Relaxed crystal structures

Ni3PtGa4 (R3), relaxed in r2SCAN:
{"group": "R3", "cell": {"a": 6.636, "c": 8.178}, "sites": [["Ni", "9b", 0.0235, 0.7622, 0], ["Pt", "3a", 0, 0, 0.5195], ["Ga", "3a", 0, 0, 0.2138], ["Ga", "9b", 0.1039, 0.4044, 0.4398]]}

Y4Ni3Ir (Pmm2), relaxed in r2SCAN:
{"group": "Pmm2", "cell": {"a": 3.882, "b": 4.064, "c": 10.399}, "sites": [["Y", "1a", 0, 0, 0], ["Y", "1b", 0, 0.5, 0.2845], ["Y", "1c", 0.5, 0, 0.503], ["Y", "1d", 0.5, 0.5, 0.7844], ["Ni", "1a", 0, 0, 0.7062], ["Ni", "1b", 0, 0.5, 0.5769], ["Ni", "1c", 0.5, 0, 0.2202], ["Ir", "1d", 0.5, 0.5, 0.0696]]}

Ni3PtAl4 (P4/mmm), relaxed in r2SCAN:
{"group": "P4/mmm", "cell": {"a": 2.899, "c": 11.819}, "sites": [["Ni", "1a", 0, 0, 0], ["Ni", "2g", 0, 0, 0.2391], ["Pt", "1b", 0, 0, 0.5], ["Al", "2h", 0.5, 0.5, 0.1198], ["Al", "2h", 0.5, 0.5, 0.3582]]}

Ni3RuSi4 (Pm), relaxed in r2SCAN:
{"group": "Pm", "cell": {"a": 5.389, "b": 3.056, "c": 5.982, "beta": 89.87}, "sites": [["Ni", "1a", 0, 0, 0], ["Ni", "1a", 0.4945, 0, 0.1054], ["Ni", "1b", 0.5053, 0.5, 0.4893], ["Ru", "1b", 0.0048, 0.5, 0.6107], ["Si", "1a", 0.3228, 0, 0.7377], ["Si", "1a", 0.814, 0, 0.3542], ["Si", "1b", 0.1833, 0.5, 0.2323], ["Si", "1b", 0.6838, 0.5, 0.8737]]}

Hf4Ni3Rh (Pmm2), relaxed in r2SCAN:
{"group": "Pmm2", "cell": {"a": 3.244, "b": 4.129, "c": 9.837}, "sites": [["Hf", "1a", 0, 0, 0], ["Hf", "1b", 0, 0.5, 0.288], ["Hf", "1c", 0.5, 0, 0.5033], ["Hf", "1d", 0.5, 0.5, 0.7784], ["Ni", "1a", 0, 0, 0.723], ["Ni", "1b", 0, 0.5, 0.5598], ["Ni", "1c", 0.5, 0, 0.2357], ["Rh", "1d", 0.5, 0.5, 0.0549]]}

TaNi3Pt4 (I4/mmm), relaxed in r2SCAN:
{"group": "I4/mmm", "cell": {"a": 3.867, "c": 14.806}, "sites": [["Ta", "2a", 0, 0, 0], ["Ni", "2b", 0, 0, 0.5], ["Ni", "4e", 0, 0, 0.2535], ["Pt", "8g", 0, 0.5, 0.1267]]}

TaNi7 (I4/mmm), relaxed in r2SCAN:
{"group": "I4/mmm", "cell": {"a": 3.574, "c": 14.133}, "sites": [["Ta", "2a", 0, 0, 0], ["Ni", "2b", 0, 0, 0.5], ["Ni", "4e", 0, 0, 0.2534], ["Ni", "8g", 0, 0.5, 0.1288]]}

Y4Ni3Ge (Pmm2), relaxed in r2SCAN:
{"group": "Pmm2", "cell": {"a": 3.95, "b": 4.07, "c": 10.42}, "sites": [["Y", "1a", 0, 0, 0], ["Y", "1b", 0, 0.5, 0.285], ["Y", "1c", 0.5, 0, 0.4999], ["Y", "1d", 0.5, 0.5, 0.7761], ["Ni", "1a", 0, 0, 0.7061], ["Ni", "1b", 0, 0.5, 0.577], ["Ni", "1c", 0.5, 0, 0.2148], ["Ge", "1d", 0.5, 0.5, 0.0695]]}

LiSc4Ni3 (I4/mmm), relaxed in r2SCAN:
{"group": "I4/mmm", "cell": {"a": 4.528, "c": 12.693}, "sites": [["Li", "2a", 0, 0, 0], ["Sc", "8g", 0, 0.5, 0.1289], ["Ni", "2b", 0, 0, 0.5], ["Ni", "4e", 0, 0, 0.2457]]}

LiY4Ni3 (I4/mmm), relaxed in r2SCAN:
{"group": "I4/mmm", "cell": {"a": 4.838, "c": 13.748}, "sites": [["Li", "2a", 0, 0, 0], ["Y", "8g", 0, 0.5, 0.1302], ["Ni", "2b", 0, 0, 0.5], ["Ni", "4e", 0, 0, 0.2403]]}
